Relaxed point defects in Tb2MnSe4 (Pnma)

Each is one defect in a periodic cell, named by the atoms that it adds and removes. Nearby atoms may have rearranged, and its site needn't be the most stable one. Unless it was free, the lattice is the bulk crystal's, which may come from another functional.

One Tb vacancy (Mn12Se48Tb23, net moment 0.1 μB), relaxed in r2SCAN:
83
Lattice="0 -8.2288 -6.7483 -14.1232 -8.2288 -13.4966 0 -8.2288 -26.9933" pbc="T T T"
Tb -14.093 -24.633 -47.166
Se -11.811 -20.358 -42.174
Tb -14.117 -20.562 -40.488
Se -12.848 -18.519 -38.942
Se -9.445 -20.672 -38.748
Tb -7.137 -16.432 -37.035
Mn -12.82 -18.532 -36.471
Se -8.4 -14.392 -35.627
Se -4.66 -16.547 -35.49
Se -8.091 -18.556 -35.374
Se -11.752 -16.645 -35.366
Tb -14.084 -16.458 -33.756
Tb -3.724 -14.399 -33.783
Tb -10.421 -18.5 -33.7
Mn -8.339 -14.41 -33.192
Se -12.886 -18.538 -32.208
Se -2.39 -16.392 -32.12
Se -6.035 -14.391 -32.101
Se -9.439 -16.38 -31.994
Se -13.08 -14.393 -32.045
Mn -1.22 -14.413 -31.001
Tb -7.043 -16.443 -30.386
Tb -10.777 -14.412 -30.355
Tb -7.057 -12.337 -30.378
Mn -12.87 -18.523 -29.728
Se -8.32 -14.402 -28.867
Se -4.667 -12.285 -28.754
Se -1.002 -10.286 -28.727
Se -11.778 -16.508 -28.632
Se -11.736 -12.281 -28.612
Se -1.263 -14.398 -28.498
Mn -5.759 -10.302 -27.608
Tb -3.718 -14.41 -27.016
Mn -8.346 -14.385 -26.375
Se -2.39 -12.417 -25.371
Se -13.105 -14.41 -25.285
Se -6.032 -14.393 -25.315
Se -9.456 -16.36 -25.236
Se -9.451 -12.417 -25.219
Se -5.799 -10.301 -25.118
Tb -3.337 -10.285 -23.652
Tb -10.79 -14.378 -23.593
Tb -7.069 -12.348 -23.594
Se -8.346 -14.406 -22.072
Se -4.675 -12.254 -21.982
Se -1.007 -10.282 -21.976
Se -4.665 -8.302 -22.001
Se -11.729 -12.255 -21.859
Se -8.086 -10.252 -21.935
Mn -5.786 -10.269 -20.837
Tb -10.384 -10.239 -20.252
Tb -14.09 -12.399 -20.185
Mn -8.412 -14.393 -19.568
Se -9.245 -12.315 -18.692
Se -12.843 -10.26 -18.72
Se -2.415 -12.417 -18.634
Se -2.375 -8.163 -18.629
Se -13.08 -14.409 -18.532
Se -5.792 -10.293 -18.349
Mn -1.282 -6.178 -17.493
Tb -3.335 -10.28 -16.888
Tb -7.066 -8.236 -16.87
Tb -7.11 -12.377 -16.814
Mn -12.86 -10.251 -16.25
Se -8.086 -10.276 -15.157
Se -1.047 -10.317 -15.174
Se -4.679 -8.297 -15.246
Se -11.721 -8.342 -15.146
Se -1.29 -6.169 -14.998
Mn -5.774 -10.286 -14.093
Tb -10.39 -10.328 -13.471
Tb -0.035 -8.242 -13.499
Tb -3.761 -6.17 -13.524
Tb -0.016 -4.125 -13.478
Se -9.28 -8.214 -11.915
Se -2.42 -8.145 -11.876
Se -6.102 -6.188 -11.829
Se -5.805 -10.263 -11.605
Mn -1.307 -6.167 -10.737
Se -4.662 -4.032 -8.494
Se -1.257 -6.18 -8.256
Se -2.385 -4.207 -5.11
Tb -3.351 -2.069 -3.414
